Relaxed structures: Hg0.6875Mg0.3125Te/MgTe on CdTe(110)

Each layer is strained to the substrate's lattice, and an alloy is one quasirandom cell.

Bulk Hg0.6875Mg0.3125Te, strained in its (110) plane (11 Hg, 5 Mg and 16 Te atoms), relaxed in r2SCAN+rVV10:
32
Lattice="9.232 0 0 0 13.056 0 0 0 9.1801" pbc="T T T"
Te 2.31 4.91 1.144
Te 6.925 4.906 1.142
Hg 0.001 6.541 1.143
Hg 4.617 6.554 1.137
Te 2.31 11.393 1.129
Te 6.926 11.37 1.147
Hg 4.622 13.028 1.149
Hg 9.23 13.039 1.144
Te 4.616 1.621 3.444
Hg 2.303 3.261 3.443
Hg 6.926 3.259 3.442
Te 9.203 8.192 3.443
Mg 6.911 9.798 3.446
Te -0.001 1.613 3.46
Te 4.644 8.167 3.478
Hg 2.312 9.791 3.464
Te 2.32 4.928 5.735
Te 6.897 4.925 5.735
Mg 4.608 6.531 5.742
Hg 9.223 6.541 5.745
Te 6.971 11.396 5.737
Hg 4.632 13.025 5.742
Mg 9.23 13.045 5.733
Te 2.28 11.431 5.782
Te 0.002 1.613 8.007
Te 4.621 1.628 8.036
Hg 2.306 3.26 8.026
Hg 6.933 3.26 8.025
Te 4.615 8.197 7.988
Te 9.226 8.221 8.036
Mg 2.31 9.774 8.031
Mg 6.914 9.791 8.028

A superlattice of the two layers (22 Hg, 42 Mg and 64 Te atoms), relaxed in r2SCAN:
128
Lattice="9.232 0 0 0 13.056 0 0 0 36.4226" pbc="T T T"
Te 2.31 4.886 1.112
Te 6.924 4.877 1.106
Hg 4.619 6.545 1.123
Hg 9.231 6.535 1.109
Te 2.311 11.392 1.116
Te 6.926 11.369 1.139
Hg 4.623 13.038 1.12
Hg 9.231 13.045 1.132
Te 4.616 1.61 3.437
Hg 2.302 3.257 3.435
Hg 6.927 3.255 3.433
Te 9.192 8.184 3.415
Mg 6.906 9.8 3.442
Te -0.001 1.601 3.468
Te 4.649 8.156 3.471
Hg 2.31 9.777 3.454
Te 2.324 4.928 5.731
Te 6.891 4.923 5.73
Mg 4.607 6.533 5.742
Hg 9.222 6.542 5.734
Te 6.971 11.383 5.738
Hg 4.629 13.012 5.741
Mg 9.227 13.028 5.734
Te 2.275 11.414 5.781
Te 0.002 1.599 8.005
Te 4.621 1.617 8.04
Hg 2.305 3.256 8.026
Hg 6.934 3.255 8.025
Te 4.62 8.187 7.991
Te 9.228 8.219 8.035
Mg 2.32 9.76 8.03
Mg 6.912 9.781 8.025
Te 2.309 4.904 10.335
Te 6.927 4.897 10.333
Hg 0 6.544 10.336
Hg 4.619 6.551 10.332
Te 2.311 11.373 10.312
Te 6.926 11.35 10.331
Hg -0.001 13.024 10.328
Hg 4.622 13.016 10.339
Te 4.616 1.608 12.643
Hg 2.303 3.256 12.643
Hg 6.926 3.254 12.643
Mg 6.907 9.801 12.645
Te 9.231 1.6 12.65
Te 4.648 8.161 12.68
Te 9.193 8.187 12.651
Hg 2.309 9.782 12.661
Te 2.326 4.927 14.944
Te 6.889 4.921 14.947
Te 6.972 11.387 14.936
Hg 4.629 13.015 14.948
Mg 9.225 13.043 14.927
Mg 4.608 6.543 14.955
Hg 9.221 6.542 14.965
Te 2.271 11.423 14.982
Te 0.001 1.586 17.216
Hg 2.305 3.258 17.239
Hg 6.933 3.259 17.244
Te 4.618 8.178 17.223
Mg 2.318 9.774 17.239
Mg 6.914 9.786 17.228
Te 4.62 1.608 17.264
Te 9.23 8.212 17.284
Te 2.309 4.949 19.541
Te 6.926 4.951 19.545
Mg 0.001 6.531 19.509
Mg 4.617 6.536 19.491
Te 2.309 11.435 19.495
Te 6.924 11.435 19.49
Mg 0.001 13.034 19.502
Mg 4.616 13.026 19.523
Te 0 1.648 21.745
Te 4.616 1.651 21.756
Mg 2.308 3.25 21.758
Mg 6.925 3.25 21.76
Te 0.001 8.186 21.764
Te 4.616 8.184 21.752
Mg 2.308 9.787 21.754
Mg 6.925 9.787 21.75
Te 2.308 4.914 24.009
Te 6.924 4.914 24.01
Mg 0 6.518 24.009
Mg 4.616 6.519 24.003
Te 2.308 11.445 24.008
Te 6.924 11.444 24.005
Mg 0 13.048 24.002
Mg 4.616 13.048 24.008
Te 0 1.65 26.258
Te 4.616 1.651 26.26
Mg 2.308 3.254 26.261
Mg 6.924 3.254 26.261
Te 0 8.179 26.26
Te 4.616 8.178 26.257
Mg 2.308 9.783 26.259
Mg 6.924 9.783 26.257
Te 2.308 4.915 28.513
Te 6.924 4.915 28.513
Mg 0 6.519 28.51
Mg 4.616 6.519 28.51
Te 2.308 11.443 28.511
Te 6.924 11.442 28.511
Mg 0 13.047 28.511
Mg 4.616 13.046 28.511
Te 0 1.652 30.763
Te 4.616 1.653 30.761
Mg 2.308 3.255 30.766
Mg 6.924 3.255 30.765
Te 0 8.181 30.759
Te 4.616 8.18 30.763
Mg 2.308 9.784 30.765
Mg 6.924 9.784 30.766
Te 2.308 4.914 33.019
Te 6.925 4.916 33.016
Mg 0.001 6.513 33.005
Mg 4.616 6.512 33.011
Te 2.309 11.45 33.014
Te 6.924 11.45 33.014
Mg 0.001 13.046 33.016
Mg 4.617 13.047 33.011
Te 0 1.669 35.249
Te 4.617 1.671 35.239
Te -0.001 8.209 35.219
Te 4.618 8.208 35.231
Mg 6.924 3.25 35.263
Mg 2.309 3.251 35.27
Mg 2.308 9.784 35.258
Mg 6.926 9.792 35.262
